Relaxed structures: F-43m ZnTe(111)A on P-3m1 Ge2Sb2Te5(0001)

4 cells of ZnTe(111)A on 4 of Ge2Sb2Te5(0001), with [10-1] along [11-20]; the film is strained by −1.4% and −1.4% in the plane and +1.0% along its normal. The learned potential PET-MAD placed the film on the substrate, for up to three pairs of terminations. DFT then relaxed up to 6 Å on each side of the interface, with the rest of the substrate held and the rest of the film rigid, and the same atoms of each slab alone.

The interface (16 Ge, 16 Sb, 68 Te and 28 Zn atoms), relaxed in r2SCAN+rVV10:
128
Lattice="8.4865 0 0 -4.2433 7.3495 0 0 0 71.68" pbc="T T F"
Te 2.125 1.227 7.226
Te 6.368 1.227 7.226
Te 0.003 4.902 7.226
Te 4.247 4.902 7.226
Sb 0.006 0.004 8.932
Sb 4.249 0.004 8.932
Sb -2.116 3.679 8.932
Sb 2.127 3.679 8.932
Te 0.002 2.452 10.948
Te 4.245 2.452 10.948
Te -2.12 6.127 10.948
Te 2.124 6.127 10.948
Ge 2.122 1.225 12.608
Ge 6.365 1.225 12.608
Ge 0 4.9 12.608
Ge 4.243 4.9 12.608
Te 0 0 14.327
Te 4.243 0 14.327
Te -2.122 3.675 14.327
Te 2.122 3.675 14.327
Ge 0 2.45 16.045
Ge 4.243 2.45 16.045
Ge -2.122 6.125 16.045
Ge 2.122 6.125 16.045
Te 2.122 1.225 17.705
Te 6.365 1.225 17.705
Te 0 4.9 17.705
Te 4.243 4.9 17.705
Sb 0 0 19.734
Sb 4.243 0 19.734
Sb -2.122 3.675 19.734
Sb 2.122 3.675 19.734
Te 0 2.45 21.437
Te 4.243 2.45 21.437
Te -2.122 6.125 21.437
Te 2.122 6.125 21.437
Te 2.122 1.225 24.547
Te 6.365 1.225 24.547
Te 0 4.9 24.547
Te 4.243 4.9 24.547
Sb 0 0 26.25
Sb 4.243 0 26.25
Sb -2.122 3.675 26.25
Sb 2.122 3.675 26.25
Te 0 2.45 28.279
Te 4.243 2.45 28.279
Te -2.122 6.125 28.279
Te 2.122 6.125 28.279
Ge 2.122 1.225 29.938
Ge 6.365 1.225 29.938
Ge 0 4.9 29.938
Ge 4.243 4.9 29.938
Te 0 0 31.657
Te 4.243 0 31.657
Te -2.122 3.675 31.657
Te 2.122 3.675 31.657
Ge 0 2.45 33.376
Ge 4.243 2.45 33.376
Ge -2.122 6.125 33.376
Ge 2.122 6.125 33.376
Te 2.134 1.219 35.047
Te 0.013 4.894 35.029
Te 4.257 4.895 35.047
Te 6.378 1.22 35.051
Sb 8.471 0.009 37.044
Sb 4.228 0.049 37.054
Sb 2.131 3.668 37.05
Sb 6.315 3.664 37.055
Te 0.01 2.444 38.749
Te 2.133 6.122 38.749
Te 4.249 2.448 38.8
Te -2.111 6.122 38.751
Zn -0.001 2.297 41.72
Zn -2.244 6.212 41.709
Zn 2.269 6.229 41.718
Te 2.339 1.355 42.019
Te 6.134 1.376 42.016
Te 4.253 4.672 42.018
Te 0.011 4.911 42.088
Zn 2.127 1.244 44.649
Zn 6.364 1.247 44.647
Zn 4.248 4.919 44.648
Zn 0.005 4.918 44.744
Te -0.001 0.022 45.57
Te 4.244 0.03 45.602
Te -2.129 3.692 45.602
Te 2.134 3.689 45.602
Zn 0.007 0.019 48.223
Zn 4.251 0.019 48.223
Zn -2.114 3.693 48.223
Zn 2.129 3.693 48.223
Te 0.008 2.467 49.137
Te 4.251 2.467 49.137
Te -2.114 6.142 49.137
Te 2.13 6.142 49.137
Zn 0.008 2.468 51.771
Zn 4.251 2.468 51.771
Zn -2.114 6.143 51.771
Zn 2.129 6.143 51.771
Te 2.13 1.242 52.686
Te 6.373 1.242 52.686
Te 0.008 4.917 52.686
Te 4.251 4.917 52.686
Zn 2.129 1.244 55.319
Zn 6.372 1.244 55.319
Zn 0.007 4.918 55.319
Zn 4.251 4.918 55.319
Te 0.008 0.017 56.234
Te 4.251 0.017 56.234
Te -2.114 3.692 56.234
Te 2.13 3.692 56.234
Zn 0.007 0.019 58.867
Zn 4.251 0.019 58.867
Zn -2.114 3.693 58.867
Zn 2.129 3.693 58.867
Te 0.007 2.467 59.541
Te 4.251 2.472 59.84
Te -2.12 6.139 59.842
Te 2.132 6.139 59.842
Zn -0.002 2.462 62.024
Zn 4.243 2.632 62.52
Zn -2.278 6.057 62.522
Zn 2.26 6.052 62.524
Te 2.075 1.265 63.361
Te 6.409 1.262 63.357
Te -0.01 4.861 63.357
Te 4.237 4.91 63.703
Zn -0.005 2.468 64.463

The strained slab of F-43m ZnTe(111)A alone (28 Te and 28 Zn atoms), relaxed in r2SCAN+rVV10:
56
Lattice="8.4865 0 0 -4.2433 7.3495 0 0 0 35.84" pbc="T T F"
Te 2.332 1.374 6.699
Te 6.107 1.4 6.699
Zn -0.017 2.289 6.679
Te 4.242 4.681 6.698
Zn -2.269 6.235 6.68
Zn 2.276 6.26 6.68
Te 0.002 4.925 6.752
Zn 2.131 1.26 9.34
Zn 6.35 1.263 9.338
Zn 4.244 4.917 9.339
Zn 0.002 4.928 9.425
Te -0.006 0.032 10.271
Te 4.239 0.037 10.307
Te -2.13 3.703 10.307
Te 2.128 3.7 10.307
Zn 0.006 0.026 12.925
Zn 4.25 0.026 12.925
Zn -2.115 3.701 12.925
Zn 2.128 3.701 12.925
Te 0.007 2.475 13.84
Te 4.25 2.475 13.84
Te -2.115 6.149 13.84
Te 2.128 6.149 13.84
Zn 0.006 2.476 16.474
Zn 4.25 2.476 16.474
Zn -2.115 6.151 16.474
Zn 2.128 6.151 16.474
Te 2.128 1.25 17.388
Te 6.372 1.25 17.388
Te 0.007 4.924 17.388
Te 4.25 4.924 17.388
Zn 2.128 1.251 20.022
Zn 6.371 1.251 20.022
Zn 0.006 4.926 20.022
Zn 4.25 4.926 20.022
Te 0.007 0.025 20.937
Te 4.25 0.025 20.937
Te -2.115 3.7 20.937
Te 2.128 3.7 20.937
Zn 0.006 0.026 23.57
Zn 4.25 0.026 23.57
Zn -2.115 3.701 23.57
Zn 2.128 3.701 23.57
Te 0.006 2.475 24.243
Te 4.25 2.48 24.543
Te -2.122 6.147 24.544
Te 2.131 6.147 24.545
Zn -0.003 2.47 26.727
Zn 4.242 2.639 27.223
Zn -2.279 6.065 27.225
Zn 2.259 6.06 27.226
Te 2.074 1.273 28.064
Te 6.408 1.27 28.059
Te -0.011 4.869 28.06
Te 4.236 4.918 28.405
Zn -0.006 2.476 29.166

The interface (16 Ge, 16 Sb, 68 Te and 28 Zn atoms), relaxed in r2SCAN+rVV10:
128
Lattice="8.4865 0 0 -4.2433 7.3495 0 0 0 71.68" pbc="T T F"
Te 2.125 1.227 6.797
Te 6.368 1.227 6.797
Te 0.003 4.902 6.797
Te 4.247 4.902 6.797
Sb 0.006 0.004 8.502
Sb 4.249 0.004 8.502
Sb -2.116 3.679 8.502
Sb 2.127 3.679 8.502
Te 0.002 2.452 10.518
Te 4.245 2.452 10.518
Te -2.12 6.127 10.518
Te 2.124 6.127 10.518
Ge 2.122 1.225 12.178
Ge 6.365 1.225 12.178
Ge 0 4.9 12.178
Ge 4.243 4.9 12.178
Te 0 0 13.897
Te 4.243 0 13.897
Te -2.122 3.675 13.897
Te 2.122 3.675 13.897
Ge 0 2.45 15.616
Ge 4.243 2.45 15.616
Ge -2.122 6.125 15.616
Ge 2.122 6.125 15.616
Te 2.122 1.225 17.275
Te 6.365 1.225 17.275
Te 0 4.9 17.275
Te 4.243 4.9 17.275
Sb 0 0 19.304
Sb 4.243 0 19.304
Sb -2.122 3.675 19.304
Sb 2.122 3.675 19.304
Te 0 2.45 21.007
Te 4.243 2.45 21.007
Te -2.122 6.125 21.007
Te 2.122 6.125 21.007
Te 2.122 1.225 24.117
Te 6.365 1.225 24.117
Te 0 4.9 24.117
Te 4.243 4.9 24.117
Sb 0 0 25.82
Sb 4.243 0 25.82
Sb -2.122 3.675 25.82
Sb 2.122 3.675 25.82
Te 0 2.45 27.849
Te 4.243 2.45 27.849
Te -2.122 6.125 27.849
Te 2.122 6.125 27.849
Ge 2.122 1.225 29.508
Ge 6.365 1.225 29.508
Ge 0 4.9 29.508
Ge 4.243 4.9 29.508
Te 0 0 31.227
Te 4.243 0 31.227
Te -2.122 3.675 31.227
Te 2.122 3.675 31.227
Ge 0 2.45 32.946
Ge 4.243 2.45 32.946
Ge -2.122 6.125 32.946
Ge 2.122 6.125 32.946
Te 2.116 1.228 34.596
Te 6.404 1.234 34.611
Te 0.011 4.862 34.612
Te 4.259 4.892 34.659
Sb -0.018 0.032 36.638
Sb 4.231 0.006 36.571
Sb 2.087 3.674 36.64
Sb 6.344 3.685 36.666
Te 4.249 2.35 38.325
Te -2.034 6.168 38.323
Te 2.063 6.16 38.304
Te 0.012 2.443 38.4
Te 4.206 4.919 40.672
Zn 2.272 3.808 42.288
Zn 6.122 3.813 42.291
Zn 4.203 7.149 42.287
Te -0.051 2.477 42.902
Zn 4.207 0.02 43.278
Te 4.192 2.505 43.566
Te -2.195 6.138 43.566
Te 2.114 6.128 43.577
Zn -0.05 2.474 45.822
Zn 4.191 2.465 46.161
Zn -2.166 6.155 46.161
Zn 2.061 6.155 46.169
Te 2.068 1.251 46.997
Te 6.311 1.251 46.997
Te -0.054 4.926 46.997
Te 4.189 4.926 46.997
Zn 2.067 1.253 49.63
Zn 6.311 1.253 49.63
Zn -0.054 4.927 49.63
Zn 4.189 4.927 49.63
Te 4.189 0.026 50.545
Te 8.433 0.026 50.545
Te 2.068 3.701 50.545
Te 6.311 3.701 50.545
Zn 4.189 0.028 53.179
Zn 8.432 0.028 53.179
Zn 2.067 3.702 53.179
Zn 6.311 3.702 53.179
Te -0.054 2.476 54.093
Te 4.189 2.476 54.093
Te -2.176 6.151 54.093
Te 2.068 6.151 54.093
Zn -0.054 2.478 56.727
Zn 4.189 2.478 56.727
Zn -2.176 6.152 56.727
Zn 2.067 6.152 56.727
Te 2.068 1.251 57.642
Te 6.311 1.251 57.642
Te -0.054 4.926 57.642
Te 4.189 4.926 57.642
Zn 2.039 1.24 60.271
Zn 6.314 1.242 60.271
Zn -0.066 4.926 60.265
Zn 4.179 4.942 60.271
Te 4.176 0.039 61.192
Te 8.419 0.024 61.16
Te 2.069 3.691 61.19
Te 6.288 3.692 61.193
Zn 1.574 3.97 63.745
Zn -0.074 6.825 63.749
Zn 8.41 0.025 63.779
Zn -1.716 3.974 63.752
Te -0.072 2.412 64.925
Te -2.249 6.18 64.923
Te 2.102 6.177 64.926

The strained slab of F-43m ZnTe(111)A alone (28 Te and 28 Zn atoms), relaxed in r2SCAN+rVV10:
56
Lattice="8.4865 0 0 -4.2433 7.3495 0 0 0 38.4" pbc="T T F"
Te 4.175 4.932 7.015
Zn 2.293 3.841 8.704
Zn 6.055 3.846 8.704
Zn 4.181 7.107 8.704
Te -0.072 2.484 9.304
Zn 4.191 0.024 9.767
Te 4.173 2.514 10.01
Te -2.216 6.142 10.01
Te 2.101 6.13 10.027
Zn -0.057 2.474 12.242
Zn 4.184 2.467 12.605
Zn -2.173 6.154 12.605
Zn 2.055 6.154 12.617
Te 2.061 1.251 13.434
Te 6.304 1.251 13.434
Te -0.061 4.926 13.434
Te 4.183 4.926 13.434
Zn 2.061 1.253 16.067
Zn 6.304 1.253 16.067
Zn -0.061 4.927 16.067
Zn 4.182 4.927 16.067
Te 4.183 0.026 16.982
Te 8.426 0.026 16.982
Te 2.061 3.701 16.982
Te 6.304 3.701 16.982
Zn 4.182 0.028 19.616
Zn 8.425 0.028 19.616
Zn 2.061 3.702 19.616
Zn 6.304 3.702 19.616
Te -0.061 2.476 20.531
Te 4.183 2.476 20.531
Te -2.182 6.151 20.531
Te 2.061 6.151 20.531
Zn -0.061 2.478 23.164
Zn 4.182 2.478 23.164
Zn -2.183 6.152 23.164
Zn 2.061 6.152 23.164
Te 2.061 1.251 24.079
Te 6.304 1.251 24.079
Te -0.061 4.926 24.079
Te 4.183 4.926 24.079
Zn 2.032 1.24 26.708
Zn 6.308 1.242 26.709
Zn -0.072 4.926 26.702
Zn 4.172 4.942 26.708
Te 4.17 0.039 27.629
Te 8.413 0.024 27.598
Te 2.062 3.691 27.627
Te 6.281 3.692 27.63
Zn 8.403 0.025 30.216
Zn -1.722 3.974 30.189
Zn 1.567 3.97 30.182
Zn -0.081 6.825 30.186
Te -0.079 2.412 31.362
Te -2.256 6.18 31.36
Te 2.095 6.177 31.363
